Relaxed crystal structures

YbOs2Si2 (I4/mmm), relaxed in r2SCAN:
{"group": "I4/mmm", "cell": {"a": 4.151, "c": 9.651}, "sites": [["Yb", "2a", 0, 0, 0], ["Os", "4d", 0, 0.5, 0.25], ["Si", "4e", 0, 0, 0.3707]]}

Cu2ZnSi (I4/mmm), no spin, relaxed in r2SCAN:
{"group": "I4/mmm", "cell": {"a": 3.713, "c": 7.225}, "sites": [["Si", "2a", 0, 0, 0], ["Zn", "2b", 0, 0, 0.5], ["Cu", "4d", 0, 0.5, 0.25]]}

Rh2FeSi (I4/mmm), relaxed in r2SCAN:
{"group": "I4/mmm", "cell": {"a": 3.958, "c": 6.592}, "sites": [["Si", "2a", 0, 0, 0], ["Fe", "2b", 0, 0, 0.5], ["Rh", "4d", 0, 0.5, 0.25]]}

LiPt2Si (I4/mmm), no spin, relaxed in r2SCAN:
{"group": "I4/mmm", "cell": {"a": 3.94, "c": 6.686}, "sites": [["Si", "2a", 0, 0, 0], ["Li", "2b", 0, 0, 0.5], ["Pt", "4d", 0, 0.5, 0.25]]}

Pd2Si (I4/mmm), no spin, relaxed in r2SCAN:
{"group": "I4/mmm", "cell": {"a": 3.948, "c": 5.893}, "sites": [["Si", "2a", 0, 0, 0], ["Pd", "4d", 0, 0.5, 0.25]]}

Ni2MnSi (I4/mmm), relaxed in r2SCAN:
{"group": "I4/mmm", "cell": {"a": 3.766, "c": 6.423}, "sites": [["Si", "2a", 0, 0, 0], ["Mn", "2b", 0, 0, 0.5], ["Ni", "4d", 0, 0.5, 0.25]]}
